Relaxed structures from a DFT study of Co on Ni's site at the 1/2⟨110⟩ edge dislocation in Ni (Fm-3m)

They can include metastable forms and reference structures, such as a clean host or a free molecule. Learned potentials proposed many of the starting structures, and made any amorphous part.

The defect in the dipole's cell (CoNi743, net moment 479.6 μB), relaxed in RPBE with the first 506 atoms held:
744
Lattice="39.1815 0 0 0.065 24.6281 2.177 0 0 8.7077" pbc="T T T"
Ni 5.108 1.244 0.644
Ni 7.734 1.296 0.631
Ni 10.379 1.299 0.629
Ni 13.014 1.258 0.639
Ni 28.683 6.847 0.636
Ni 23.668 6.92 0.636
Ni 26.174 6.865 0.636
Ni 31.193 6.863 0.636
Ni 33.701 6.915 0.635
Ni 21.172 7.009 0.636
Ni 36.202 7.001 0.634
Ni 18.698 7.128 0.649
Ni 38.684 7.111 0.64
Ni 36.464 0.9 0.699
Ni 18.248 1.038 0.679
Ni 39.068 1.021 0.682
Ni 2.495 1.144 0.663
Ni 15.633 1.165 0.658
Ni 1.95 7.242 0.672
Ni 16.267 7.271 0.694
Ni 4.35 7.377 0.751
Ni 13.881 7.39 0.792
Ni 6.726 7.414 0.866
Ni 9.112 7.386 0.933
Ni 11.504 7.396 0.901
Ni 17.029 3.124 1.344
Ni 3.725 3.226 1.322
Ni 14.4 3.247 1.309
Ni 6.372 3.305 1.284
Ni 9.052 3.316 1.261
Ni 11.738 3.307 1.273
Ni 35.106 2.874 1.392
Ni 19.637 2.994 1.37
Ni 37.691 2.981 1.375
Ni 1.107 3.103 1.352
Ni 24.971 8.947 1.364
Ni 27.45 8.913 1.356
Ni 29.931 8.911 1.356
Ni 32.411 8.943 1.363
Ni 22.498 9.021 1.375
Ni 34.887 9.013 1.372
Ni 20.04 9.131 1.393
Ni 37.35 9.117 1.386
Ni 0.614 9.246 1.412
Ni 17.6 9.268 1.424
Ni 3.046 9.382 1.454
Ni 15.171 9.404 1.471
Ni 5.475 9.473 1.51
Ni 12.743 9.474 1.529
Ni 37.196 15.342 1.452
Ni 0.458 15.472 1.48
Ni 17.768 15.489 1.479
Ni 2.919 15.581 1.495
Ni 15.308 15.595 1.495
Ni 5.393 15.655 1.505
Ni 7.874 15.692 1.512
Ni 10.355 15.694 1.513
Ni 12.835 15.663 1.506
Ni 7.901 9.487 1.557
Ni 10.321 9.48 1.565
Ni 7.706 5.32 1.839
Ni 10.4 5.315 1.826
Ni 4.979 5.29 1.928
Ni 13.115 5.297 1.888
Ni 18.449 5.08 2.047
Ni 2.304 5.186 2.016
Ni 15.824 5.208 1.991
Ni 26.131 4.813 2.101
Ni 28.675 4.793 2.104
Ni 31.219 4.811 2.102
Ni 23.583 4.872 2.093
Ni 33.765 4.868 2.095
Ni 21.026 4.964 2.076
Ni 36.318 4.956 2.081
Ni 38.884 5.065 2.058
Ni 33.618 11.035 2.101
Ni 21.322 11.14 2.126
Ni 36.073 11.129 2.122
Ni 38.519 11.255 2.146
Ni 6.521 23.87 2.143
Ni 9.123 23.899 2.14
Ni 11.729 23.88 2.143
Ni 18.88 11.273 2.152
Ni 1.777 11.389 2.175
Ni 16.441 11.41 2.183
Ni 4.22 11.498 2.208
Ni 13.998 11.509 2.219
Ni 6.668 11.551 2.242
Ni 38.304 17.478 2.225
Ni 1.602 17.592 2.234
Ni 16.632 17.608 2.233
Ni 4.101 17.68 2.233
Ni 6.608 17.737 2.232
Ni 11.627 17.743 2.233
Ni 14.134 17.693 2.233
Ni 9.118 17.758 2.233
Ni 37.903 23.568 2.189
Ni 1.325 23.69 2.171
Ni 16.931 23.709 2.169
Ni 3.924 23.797 2.155
Ni 14.329 23.814 2.152
Ni 9.111 11.559 2.261
Ni 11.552 11.55 2.251
Ni 1.19 1.083 2.85
Ni 16.941 1.103 2.846
Ni 3.801 1.199 2.83
Ni 14.324 1.217 2.825
Ni 6.419 1.277 2.813
Ni 9.055 1.302 2.806
Ni 11.7 1.285 2.81
Ni 29.938 6.85 2.813
Ni 24.92 6.888 2.813
Ni 27.428 6.852 2.813
Ni 32.447 6.885 2.813
Ni 22.418 6.961 2.812
Ni 34.953 6.954 2.812
Ni 19.931 7.065 2.817
Ni 37.446 7.053 2.812
Ni 0.732 7.174 2.829
Ni 17.476 7.196 2.843
Ni 37.765 0.959 2.868
Ni 3.156 7.313 2.882
Ni 15.07 7.342 2.914
Ni 37.253 13.266 2.881
Ni 0.512 13.399 2.909
Ni 17.709 13.417 2.911
Ni 2.961 13.516 2.931
Ni 15.26 13.531 2.935
Ni 5.305 19.762 2.947
Ni 7.85 19.805 2.942
Ni 10.393 19.809 2.942
Ni 12.938 19.773 2.947
Ni 5.539 7.412 2.986
Ni 12.693 7.405 3.028
Ni 5.42 13.593 2.951
Ni 7.882 13.627 2.967
Ni 10.342 13.628 2.97
Ni 12.802 13.6 2.956
Ni 0.195 19.583 2.977
Ni 2.755 19.685 2.958
Ni 15.489 19.701 2.958
Ni 7.917 7.398 3.088
Ni 10.31 7.385 3.107
Ni 7.709 3.316 3.446
Ni 10.396 3.313 3.439
Ni 38.988 3.041 3.541
Ni 18.335 3.058 3.535
Ni 2.413 3.166 3.515
Ni 15.718 3.189 3.505
Ni 5.044 3.275 3.48
Ni 13.074 3.287 3.467
Ni 26.21 8.926 3.536
Ni 28.69 8.908 3.532
Ni 31.171 8.923 3.536
Ni 23.733 8.979 3.546
Ni 33.65 8.973 3.544
Ni 33.817 2.83 3.576
Ni 20.934 2.935 3.558
Ni 36.397 2.925 3.561
Ni 21.267 9.072 3.56
Ni 36.121 9.061 3.555
Ni 18.818 9.197 3.583
Ni 38.576 9.179 3.574
Ni 1.832 9.315 3.608
Ni 16.385 9.34 3.623
Ni 38.416 15.409 3.645
Ni 3.975 21.765 3.647
Ni 6.55 21.832 3.638
Ni 11.697 21.841 3.638
Ni 14.274 21.78 3.647
Ni 9.123 21.859 3.636
Ni 4.26 9.437 3.658
Ni 13.957 9.45 3.677
Ni 6.689 9.487 3.714
Ni 9.111 9.482 3.743
Ni 11.531 9.481 3.729
Ni 1.686 15.53 3.666
Ni 16.54 15.546 3.665
Ni 4.155 15.623 3.677
Ni 14.072 15.634 3.678
Ni 6.633 15.678 3.686
Ni 9.115 15.697 3.69
Ni 11.595 15.683 3.687
Ni 37.983 21.548 3.684
Ni 1.394 21.666 3.663
Ni 16.857 21.684 3.663
Ni 9.055 5.318 4.001
Ni 11.751 5.312 4.023
Ni 6.346 5.315 4.052
Ni 14.48 5.262 4.12
Ni 19.742 5.019 4.241
Ni 37.598 5.008 4.248
Ni 0.997 5.125 4.218
Ni 17.145 5.144 4.201
Ni 3.63 5.245 4.156
Ni 24.858 4.838 4.275
Ni 27.404 4.798 4.28
Ni 29.947 4.797 4.28
Ni 32.491 4.835 4.277
Ni 22.306 4.915 4.263
Ni 35.04 4.909 4.266
Ni 34.847 11.077 4.288
Ni 20.1 11.204 4.315
Ni 37.297 11.19 4.31
Ni 0.557 11.322 4.337
Ni 17.661 11.343 4.344
Ni 2.625 23.747 4.339
Ni 5.222 23.839 4.325
Ni 15.63 23.765 4.337
Ni 7.821 23.89 4.318
Ni 10.426 23.895 4.318
Ni 13.029 23.852 4.323
Ni 2.998 11.449 4.368
Ni 5.444 11.532 4.402
Ni 12.774 11.536 4.413
Ni 15.22 11.467 4.377
Ni 7.89 11.559 4.431
Ni 10.331 11.557 4.436
Ni 0.359 17.538 4.409
Ni 2.849 17.64 4.411
Ni 5.354 17.713 4.409
Ni 12.881 17.723 4.41
Ni 15.385 17.654 4.41
Ni 7.863 17.752 4.409
Ni 10.373 17.755 4.41
Ni 36.598 23.506 4.375
Ni 18.234 23.647 4.355
Ni 39.206 23.63 4.357
Ni 18.248 1.038 5.032
Ni 39.068 1.021 5.036
Ni 2.495 1.144 5.017
Ni 5.109 1.244 4.998
Ni 15.633 1.165 5.012
Ni 7.734 1.296 4.985
Ni 10.379 1.299 4.983
Ni 13.014 1.258 4.993
Ni 28.683 6.847 4.99
Ni 23.668 6.92 4.989
Ni 26.174 6.865 4.99
Ni 31.193 6.863 4.99
Ni 33.701 6.915 4.989
Ni 21.172 7.009 4.99
Ni 36.202 7.001 4.988
Ni 18.698 7.128 5.003
Ni 38.684 7.111 4.994
Ni 1.95 7.242 5.026
Ni 16.267 7.271 5.048
Ni 36.033 13.2 5.043
Ni 36.464 0.9 5.053
Ni 4.35 7.376 5.105
Ni 13.881 7.39 5.146
Ni 18.93 13.349 5.075
Ni 38.473 13.333 5.073
Ni 1.735 13.461 5.097
Ni 16.486 13.479 5.1
Ni 4.189 13.56 5.118
Ni 6.651 13.615 5.137
Ni 9.112 13.63 5.148
Ni 11.572 13.618 5.142
Ni 14.032 13.571 5.123
Ni 1.477 19.636 5.143
Ni 4.031 19.727 5.128
Ni 14.212 19.741 5.128
Ni 16.768 19.653 5.144
Ni 6.578 19.788 5.12
Ni 9.122 19.812 5.119
Ni 11.665 19.796 5.121
Ni 6.726 7.414 5.22
Ni 38.089 19.525 5.168
Ni 9.112 7.386 5.287
Ni 11.504 7.395 5.255
Ni 6.372 3.305 5.638
Ni 9.051 3.316 5.615
Ni 11.738 3.307 5.626
Ni 35.106 2.874 5.746
Ni 19.637 2.994 5.724
Ni 37.691 2.981 5.728
Ni 1.107 3.103 5.706
Ni 17.029 3.124 5.698
Ni 3.725 3.226 5.675
Ni 14.4 3.247 5.663
Ni 24.971 8.947 5.717
Ni 27.45 8.913 5.71
Ni 29.931 8.911 5.71
Ni 32.411 8.943 5.716
Ni 22.498 9.021 5.729
Ni 34.887 9.013 5.726
Ni 20.04 9.131 5.746
Ni 37.35 9.117 5.739
Ni 0.614 9.246 5.765
Ni 17.6 9.268 5.778
Ni 3.046 9.382 5.808
Ni 15.171 9.404 5.825
Ni 37.196 15.342 5.806
Ni 0.458 15.472 5.834
Ni 17.768 15.489 5.833
Ni 2.919 15.581 5.849
Ni 15.308 15.595 5.849
Ni 0.1 21.609 5.85
Ni 2.686 21.719 5.832
Ni 15.564 21.736 5.831
Ni 5.263 21.803 5.819
Ni 12.985 21.815 5.818
Ni 7.837 21.851 5.813
Ni 10.41 21.855 5.814
Ni 5.475 9.473 5.864
Ni 7.901 9.487 5.911
Ni 10.321 9.48 5.919
Ni 12.743 9.474 5.883
Ni 5.393 15.655 5.858
Ni 7.874 15.692 5.866
Ni 10.355 15.694 5.867
Ni 12.835 15.663 5.86
Ni 7.706 5.32 6.193
Ni 10.4 5.315 6.18
Ni 13.115 5.297 6.241
Ni 15.824 5.208 6.345
Ni 4.98 5.29 6.282
Ni 23.583 4.872 6.447
Ni 33.765 4.868 6.449
Ni 21.026 4.964 6.43
Ni 36.318 4.956 6.435
Ni 18.449 5.08 6.401
Ni 38.884 5.065 6.412
Ni 2.304 5.186 6.37
Ni 26.131 4.813 6.455
Ni 28.675 4.793 6.458
Ni 31.219 4.811 6.456
Ni 33.618 11.035 6.455
Ni 21.322 11.14 6.479
Ni 36.073 11.129 6.476
Ni 18.88 11.273 6.506
Ni 38.519 11.255 6.5
Ni 1.777 11.389 6.529
Ni 16.441 11.41 6.537
Ni 37.903 23.568 6.542
Ni 1.325 23.69 6.525
Ni 16.931 23.709 6.523
Ni 3.924 23.797 6.508
Ni 14.329 23.814 6.506
Ni 6.521 23.87 6.497
Ni 9.123 23.899 6.494
Ni 11.729 23.88 6.496
Ni 4.22 11.498 6.562
Ni 13.998 11.509 6.572
Ni 6.668 11.551 6.596
Ni 9.111 11.559 6.614
Ni 11.552 11.55 6.605
Ni 38.304 17.478 6.579
Ni 1.602 17.592 6.588
Ni 16.632 17.608 6.587
Ni 4.101 17.68 6.587
Ni 6.608 17.737 6.586
Ni 11.627 17.743 6.587
Ni 14.134 17.693 6.587
Ni 9.118 17.758 6.587
Ni 37.765 0.959 7.222
Ni 1.19 1.083 7.204
Ni 16.941 1.103 7.2
Ni 3.801 1.199 7.184
Ni 14.324 1.217 7.179
Ni 6.419 1.277 7.167
Ni 9.056 1.302 7.16
Ni 11.699 1.285 7.164
Ni 29.938 6.85 7.167
Ni 24.92 6.888 7.167
Ni 27.428 6.852 7.167
Ni 32.447 6.885 7.167
Ni 22.418 6.961 7.166
Ni 34.953 6.954 7.166
Ni 19.931 7.065 7.171
Ni 37.446 7.053 7.167
Ni 0.732 7.174 7.183
Ni 17.476 7.196 7.197
Ni 3.156 7.313 7.236
Ni 37.253 13.266 7.235
Ni 15.07 7.342 7.268
Ni 5.539 7.412 7.34
Ni 0.512 13.399 7.263
Ni 17.709 13.417 7.265
Ni 2.961 13.516 7.285
Ni 15.26 13.531 7.289
Ni 5.42 13.593 7.305
Ni 7.882 13.627 7.321
Ni 10.342 13.628 7.324
Ni 12.802 13.6 7.31
Ni 0.195 19.583 7.331
Ni 2.755 19.685 7.312
Ni 15.489 19.701 7.312
Ni 5.305 19.762 7.3
Ni 7.85 19.805 7.296
Ni 10.393 19.809 7.296
Ni 12.938 19.773 7.301
Ni 7.917 7.398 7.442
Ni 12.694 7.405 7.382
Ni 10.31 7.385 7.461
Ni 5.044 3.275 7.834
Ni 7.709 3.316 7.8
Ni 10.396 3.314 7.793
Ni 13.074 3.287 7.821
Ni 33.817 2.83 7.93
Ni 20.934 2.935 7.912
Ni 36.397 2.925 7.915
Ni 38.988 3.041 7.895
Ni 18.335 3.058 7.889
Ni 2.413 3.167 7.869
Ni 15.718 3.19 7.859
Ni 26.21 8.926 7.89
Ni 28.69 8.908 7.886
Ni 31.171 8.923 7.89
Ni 23.733 8.979 7.9
Ni 33.65 8.973 7.898
Ni 21.267 9.072 7.914
Ni 36.121 9.061 7.909
Ni 18.818 9.197 7.937
Ni 38.576 9.179 7.928
Ni 1.832 9.315 7.962
Ni 16.385 9.34 7.977
Ni 4.26 9.437 8.012
Ni 13.957 9.45 8.031
Ni 38.416 15.409 7.999
Ni 1.686 15.53 8.02
Ni 16.54 15.546 8.019
Ni 4.155 15.623 8.031
Ni 14.072 15.634 8.032
Ni 6.633 15.678 8.04
Ni 9.115 15.697 8.045
Ni 11.595 15.683 8.042
Ni 37.984 21.548 8.038
Ni 1.394 21.666 8.017
Ni 16.857 21.684 8.016
Ni 3.975 21.765 8.001
Ni 6.55 21.832 7.992
Ni 11.697 21.841 7.992
Ni 14.274 21.78 8.001
Ni 9.123 21.859 7.99
Ni 6.689 9.487 8.068
Ni 9.111 9.482 8.098
Ni 11.531 9.481 8.083
Ni 6.346 5.315 8.406
Ni 9.054 5.318 8.355
Ni 11.751 5.312 8.377
Ni 3.63 5.245 8.51
Ni 14.48 5.262 8.474
Ni 24.858 4.838 8.629
Ni 27.404 4.798 8.634
Ni 29.947 4.797 8.635
Ni 32.491 4.835 8.631
Ni 22.306 4.915 8.617
Ni 35.04 4.909 8.62
Ni 19.742 5.019 8.595
Ni 37.598 5.008 8.602
Ni 0.997 5.125 8.572
Ni 17.145 5.144 8.556
Ni 34.847 11.077 8.642
Ni 20.1 11.204 8.669
Ni 37.297 11.19 8.664
Ni 0.557 11.322 8.691
Ni 17.661 11.343 8.698
Ni 2.998 11.449 8.722
Ni 15.22 11.467 8.731
Ni 36.598 23.506 8.729
Ni 18.234 23.647 8.709
Ni 39.206 23.63 8.711
Ni 2.625 23.747 8.694
Ni 5.222 23.839 8.679
Ni 15.63 23.765 8.691
Ni 7.821 23.89 8.672
Ni 10.426 23.895 8.672
Ni 13.029 23.852 8.677
Ni 5.444 11.532 8.757
Ni 12.774 11.536 8.767
Ni 7.89 11.559 8.785
Ni 10.331 11.557 8.79
Ni 0.359 17.538 8.763
Ni 2.85 17.64 8.765
Ni 5.354 17.713 8.763
Ni 12.881 17.723 8.764
Ni 15.385 17.654 8.764
Ni 7.863 17.752 8.763
Ni 10.373 17.755 8.764
Ni 36.033 13.2 9.397
Ni 18.93 13.349 9.429
Ni 38.473 13.333 9.427
Ni 1.735 13.461 9.452
Ni 16.486 13.479 9.454
Ni 4.189 13.56 9.472
Ni 6.651 13.615 9.491
Ni 9.112 13.63 9.502
Ni 11.572 13.618 9.496
Ni 14.032 13.571 9.477
Ni 38.089 19.525 9.522
Ni 1.477 19.636 9.497
Ni 4.031 19.727 9.482
Ni 14.212 19.741 9.482
Ni 16.768 19.653 9.498
Ni 6.578 19.788 9.475
Ni 9.121 19.812 9.473
Ni 11.665 19.796 9.475
Ni 0.1 21.609 10.204
Ni 2.686 21.719 10.186
Ni 15.564 21.736 10.185
Ni 5.263 21.803 10.173
Ni 12.985 21.815 10.173
Ni 7.837 21.851 10.168
Ni 10.41 21.855 10.168
Ni 26.06 0.731 0.726
Ni 28.666 0.706 0.728
Ni 31.27 0.73 0.727
Ni 23.459 0.802 0.716
Ni 33.866 0.796 0.716
Ni 20.858 0.91 0.698
Ni 25.068 15.136 1.345
Ni 24.807 2.797 1.403
Ni 27.382 2.752 1.409
Ni 29.956 2.751 1.409
Ni 32.529 2.793 1.404
Ni 22.227 2.881 1.39
Ni 32.335 15.126 1.351
Ni 22.639 15.214 1.403
Ni 34.764 15.208 1.408
Ni 20.21 15.354 1.45
Ni 28.701 17.229 1.931
Ni 26.309 17.218 1.972
Ni 31.09 17.193 1.988
Ni 23.775 11.042 2.103
Ni 26.235 10.991 2.083
Ni 28.695 10.975 2.074
Ni 31.156 10.986 2.083
Ni 23.933 17.221 2.088
Ni 33.466 17.216 2.103
Ni 35.861 17.345 2.189
Ni 21.544 17.352 2.182
Ni 19.108 17.493 2.223
Ni 27.406 23.31 2.242
Ni 30.054 23.309 2.24
Ni 24.772 23.356 2.229
Ni 32.678 23.35 2.227
Ni 35.293 23.447 2.208
Ni 22.156 23.453 2.208
Ni 19.54 23.582 2.188
Ni 29.919 13.046 2.789
Ni 25.034 13.074 2.813
Ni 27.478 13.05 2.787
Ni 32.364 13.067 2.815
Ni 34.811 13.142 2.85
Ni 22.588 13.15 2.85
Ni 27.363 0.714 2.904
Ni 29.968 0.712 2.905
Ni 24.76 0.761 2.899
Ni 32.568 0.757 2.9
Ni 35.164 0.845 2.885
Ni 22.159 0.852 2.885
Ni 19.554 0.973 2.865
Ni 20.149 13.279 2.883
Ni 20.643 19.477 3.016
Ni 36.792 19.465 3.01
Ni 18.051 19.599 2.979
Ni 34.149 19.347 3.078
Ni 23.299 19.353 3.089
Ni 26.035 19.299 3.19
Ni 28.72 19.292 3.221
Ni 31.427 19.288 3.179
Ni 26.28 15.126 3.498
Ni 28.7 15.125 3.478
Ni 31.121 15.117 3.502
Ni 28.669 2.746 3.587
Ni 23.518 2.835 3.575
Ni 26.095 2.769 3.584
Ni 31.243 2.767 3.585
Ni 23.853 15.164 3.552
Ni 33.55 15.156 3.557
Ni 21.425 15.281 3.605
Ni 35.979 15.273 3.609
Ni 18.991 15.424 3.643
Ni 32.739 21.32 3.747
Ni 22.07 21.43 3.714
Ni 35.373 21.423 3.711
Ni 19.454 21.562 3.685
Ni 24.711 21.325 3.752
Ni 27.385 21.297 3.79
Ni 30.07 21.289 3.78
Ni 27.504 17.218 4.118
Ni 29.898 17.213 4.124
Ni 25.122 17.204 4.204
Ni 32.278 17.19 4.221
Ni 25.004 11.011 4.269
Ni 27.465 10.979 4.253
Ni 29.925 10.977 4.253
Ni 32.387 11.005 4.269
Ni 22.547 11.085 4.291
Ni 22.744 17.279 4.319
Ni 34.659 17.274 4.33
Ni 20.333 17.426 4.385
Ni 37.077 17.414 4.389
Ni 17.874 17.554 4.407
Ni 26.086 23.326 4.413
Ni 28.73 23.304 4.418
Ni 31.368 23.322 4.412
Ni 23.464 23.398 4.396
Ni 33.986 23.393 4.394
Ni 20.847 23.516 4.375
Ni 28.698 13.046 4.961
Ni 23.811 13.104 5.008
Ni 26.257 13.057 4.975
Ni 31.141 13.052 4.976
Ni 33.588 13.097 5.01
Ni 21.368 13.21 5.043
Ni 26.061 0.73 5.08
Ni 28.665 0.706 5.083
Ni 31.269 0.729 5.08
Ni 23.46 0.801 5.07
Ni 33.866 0.797 5.07
Ni 20.858 0.91 5.052
Ni 21.961 19.412 5.224
Ni 35.48 19.403 5.214
Ni 19.342 19.54 5.171
Ni 24.657 19.314 5.325
Ni 32.792 19.306 5.308
Ni 27.381 19.29 5.395
Ni 30.077 19.285 5.39
Ni 22.227 2.881 5.744
Ni 25.067 15.135 5.699
Ni 27.491 15.124 5.659
Ni 29.91 15.12 5.661
Ni 32.335 15.127 5.705
Ni 24.807 2.796 5.757
Ni 27.382 2.752 5.763
Ni 29.956 2.751 5.763
Ni 32.529 2.794 5.758
Ni 22.639 15.214 5.757
Ni 34.764 15.208 5.762
Ni 20.21 15.354 5.803
Ni 18.153 21.625 5.85
Ni 31.41 21.296 5.944
Ni 23.386 21.37 5.91
Ni 34.06 21.365 5.905
Ni 20.759 21.496 5.875
Ni 36.681 21.485 5.874
Ni 26.045 21.3 5.951
Ni 28.728 21.289 5.966
Ni 26.309 17.206 6.327
Ni 28.702 17.221 6.285
Ni 31.09 17.194 6.342
Ni 26.235 10.991 6.436
Ni 28.695 10.974 6.428
Ni 31.156 10.986 6.437
Ni 23.934 17.223 6.442
Ni 23.775 11.042 6.457
Ni 33.466 17.216 6.457
Ni 35.861 17.345 6.543
Ni 21.545 17.352 6.536
Ni 19.54 23.582 6.542
Ni 19.108 17.493 6.577
Ni 27.406 23.311 6.591
Ni 30.051 23.307 6.594
Ni 24.774 23.354 6.583
Ni 32.679 23.351 6.581
Ni 35.293 23.447 6.561
Ni 22.155 23.454 6.563
Ni 27.478 13.05 7.141
Ni 29.919 13.045 7.142
Ni 35.164 0.845 7.239
Ni 22.16 0.852 7.238
Ni 19.554 0.973 7.219
Ni 22.588 13.15 7.203
Ni 25.034 13.074 7.167
Ni 32.365 13.067 7.169
Ni 34.811 13.142 7.204
Ni 20.149 13.279 7.237
Ni 27.362 0.712 7.259
Ni 29.968 0.711 7.259
Ni 24.76 0.76 7.253
Ni 32.568 0.757 7.253
Ni 18.052 19.599 7.332
Ni 34.15 19.347 7.431
Ni 23.301 19.353 7.449
Ni 20.643 19.477 7.369
Ni 36.792 19.465 7.363
Ni 31.428 19.287 7.539
Ni 26.035 19.292 7.555
Ni 28.723 19.286 7.581
Ni 28.7 15.124 7.832
Ni 28.669 2.746 7.94
Ni 23.518 2.835 7.928
Ni 26.095 2.769 7.938
Ni 31.242 2.767 7.938
Ni 26.281 15.126 7.852
Ni 31.121 15.116 7.856
Ni 23.853 15.163 7.905
Ni 33.55 15.156 7.911
Ni 21.425 15.281 7.959
Ni 35.979 15.273 7.963
Ni 18.991 15.424 7.997
Ni 19.454 21.562 8.039
Ni 24.711 21.323 8.106
Ni 27.387 21.286 8.145
Ni 30.072 21.288 8.134
Ni 32.74 21.32 8.102
Ni 22.07 21.429 8.069
Ni 35.374 21.423 8.065
Ni 27.502 17.233 8.469
Ni 29.898 17.208 8.479
Ni 25.005 11.011 8.623
Ni 27.465 10.979 8.607
Ni 29.925 10.977 8.608
Ni 32.387 11.005 8.622
Ni 22.547 11.085 8.645
Ni 25.119 17.197 8.558
Ni 32.278 17.188 8.575
Ni 22.743 17.278 8.673
Ni 34.659 17.274 8.684
Ni 20.332 17.425 8.739
Ni 37.077 17.414 8.743
Ni 33.986 23.393 8.749
Ni 20.847 23.516 8.729
Ni 17.873 17.554 8.761
Ni 26.087 23.323 8.767
Ni 28.729 23.302 8.772
Ni 31.368 23.322 8.766
Ni 23.464 23.398 8.75
Ni 28.698 13.047 9.315
Ni 26.257 13.058 9.328
Ni 31.141 13.051 9.33
Ni 23.811 13.104 9.362
Ni 33.588 13.097 9.363
Ni 21.368 13.21 9.397
Ni 19.341 19.54 9.525
Ni 21.957 19.411 9.577
Ni 35.482 19.403 9.568
Ni 24.674 19.31 9.681
Ni 30.061 19.283 9.742
Ni 32.798 19.305 9.661
Co 27.388 19.288 9.751
Ni 27.49 15.129 10.013
Ni 29.909 15.12 10.015
Ni 20.759 21.496 10.229
Ni 36.681 21.486 10.227
Ni 18.153 21.626 10.204
Ni 26.053 21.293 10.3
Ni 28.719 21.282 10.315
Ni 31.407 21.293 10.296
Ni 23.389 21.367 10.263
Ni 34.06 21.365 10.259
